Relaxed structures: Fm-3m CaF2(111) on P63/mmc WS2(0001)

3 cells of CaF2(111) on 4 of WS2(0001), with [11-2] along [11-20]; the film is strained by −4.7% and −4.7% in the plane and +5.3% along its normal. The learned potential PET-MAD placed the film on the substrate, for up to three pairs of terminations. DFT then relaxed up to 6 Å on each side of the interface, with the rest of the substrate held and the rest of the film rigid, and the same atoms of each slab alone.

The strained slab of Fm-3m CaF2(111) alone (18 Ca and 36 F atoms), relaxed in r2SCAN+rVV10:
54
Lattice="6.3348 0 0 -3.1674 5.4861 0 0 0 32" pbc="T T F"
F 4.452 1.269 6.878
F 1.284 3.098 6.879
F -1.883 4.927 6.879
Ca 0.228 1.269 7.771
Ca 3.396 3.098 7.771
Ca 0.228 4.926 7.771
F 2.34 1.269 8.637
F -0.827 3.098 8.637
F 2.34 4.926 8.637
F 0.228 1.269 10.188
F 3.395 3.097 10.189
F 0.227 4.926 10.188
Ca 2.339 1.268 11.055
Ca -0.829 3.097 11.055
Ca 2.339 4.926 11.053
F 4.451 1.268 11.916
F 1.283 3.098 11.916
F -1.885 4.926 11.916
F 2.338 1.268 13.484
F -0.83 3.097 13.484
F 2.338 4.925 13.484
Ca 4.449 1.268 14.346
Ca 1.282 3.096 14.346
Ca -1.885 4.925 14.346
F 0.226 1.266 15.207
F 3.393 3.095 15.207
F 0.226 4.924 15.207
F 4.449 1.268 16.783
F 1.282 3.097 16.783
F -1.885 4.925 16.783
Ca 0.226 1.268 17.645
Ca 3.394 3.096 17.645
Ca 0.226 4.925 17.645
F 2.337 1.266 18.506
F -0.83 3.095 18.506
F 2.337 4.924 18.506
F 0.225 1.264 20.081
F 3.392 3.093 20.081
F 0.225 4.921 20.081
Ca 2.333 1.265 20.951
Ca -0.835 3.094 20.951
Ca 2.333 4.922 20.951
F 4.447 1.262 21.81
F 1.28 3.091 21.81
F -1.888 4.92 21.81
F 2.342 1.267 23.363
F -0.825 3.096 23.363
F 2.342 4.924 23.363
Ca 4.452 1.264 24.238
Ca 1.285 3.093 24.238
Ca -1.883 4.921 24.238
F 0.23 1.267 25.141
F 3.398 3.095 25.141
F 0.23 4.924 25.141
